Relaxed crystal structures

SrMoN2 (P4/nmm), relaxed in r2SCAN:
{"group": "P4/nmm", "origin": 2, "cell": {"a": 3.893, "c": 7.971}, "sites": [["Sr", "2c", 0.25, 0.25, 0.844], ["Mo", "2c", 0.25, 0.25, 0.4014], ["N", "2c", 0.25, 0.25, 0.168], ["N", "2b", 0.75, 0.25, 0.5]]}

BaSr2Ti2N5 (I4/mmm), relaxed in r2SCAN:
{"group": "I4/mmm", "cell": {"a": 3.877, "c": 21.514}, "sites": [["Ba", "2a", 0, 0, 0], ["N", "2b", 0, 0, 0.5], ["N", "4e", 0, 0, 0.1344], ["Ti", "4e", 0, 0, 0.2189], ["Sr", "4e", 0, 0, 0.3726], ["N", "4d", 0, 0.5, 0.25]]}

Sr3CdTiN4 (P4/nmm), relaxed in r2SCAN:
{"group": "P4/nmm", "origin": 2, "cell": {"a": 3.868, "c": 21.363}, "sites": [["Ti", "2c", 0.25, 0.25, 0.4687], ["N", "2b", 0.75, 0.25, 0.5], ["N", "2c", 0.25, 0.25, 0.3833], ["Sr", "2c", 0.25, 0.25, 0.6236], ["Sr", "2c", 0.25, 0.25, 0.2635], ["Sr", "2c", 0.25, 0.25, 0.0545], ["N", "2c", 0.25, 0.25, 0.7442], ["Cd", "2c", 0.25, 0.25, 0.8402], ["N", "2c", 0.25, 0.25, 0.9361]]}

Li4Sr3Ti2N6 (C2/m), relaxed in r2SCAN:
{"group": "C2/m", "cell": {"a": 6.204, "b": 10.235, "c": 6.39, "beta": 87.17}, "sites": [["Sr", "4g", 0, 0.1911, 0], ["Sr", "2c", 0, 0, 0.5], ["Ti", "4i", 0.6071, 0, 0.18], ["N", "8j", 0.7058, 0.1549, 0.3018], ["N", "4i", 0.2966, 0, 0.126], ["Li", "8j", 0.3619, 0.1829, 0.3873]]}
